Relaxed point defects in SnGe3Ni4 (Pmn21)

Each is one defect in a periodic cell, named by the atoms that it adds and removes. Nearby atoms may have rearranged, and its site needn't be the most stable one. Unless it was free, the lattice is the bulk crystal's, which may come from another functional.

One interstitial C atom (CGe12Ni16Sn4), relaxed in r2SCAN with the lattice free:
33
Lattice="0 10.9109 5.934 3.5729 -10.9149 0.0088 0 21.8298 -0.0176" pbc="T T T"
Sn 1.814 0.331 0.516
Ge 1.761 5.719 0.507
Sn 1.759 11.246 0.507
Ge 1.812 16.634 0.498
Ni 0 4.193 1.16
Ni 0 9.351 1.189
Ni 0 15.111 1.157
Ni 0 20.329 1.179
Ni 0 17.691 1.746
Ni 0 6.781 1.761
Ni 0 12.618 1.803
Ni 0 23.484 1.774
Ge 1.776 3.184 2.42
Ge 1.795 8.356 2.435
Ge 1.796 14.099 2.411
Ge 1.778 19.271 2.426
Sn 0 10.69 3.412
Ge 0 27.007 3.446
Ge 0 16.06 3.451
Sn 0 21.606 3.465
Ni 1.843 6.697 4.108
Ni 1.792 12.506 4.106
Ni 1.73 17.612 4.099
Ni 1.781 23.421 4.097
Ni 1.785 4.124 4.716
Ni 1.829 9.322 4.749
Ni 1.788 15.039 4.707
Ni 1.744 20.237 4.74
C 0 31.204 5.237
Ge 0 13.47 5.389
Ge 0 18.685 5.388
Ge 0 24.413 5.375
Ge 0 29.28 5.375
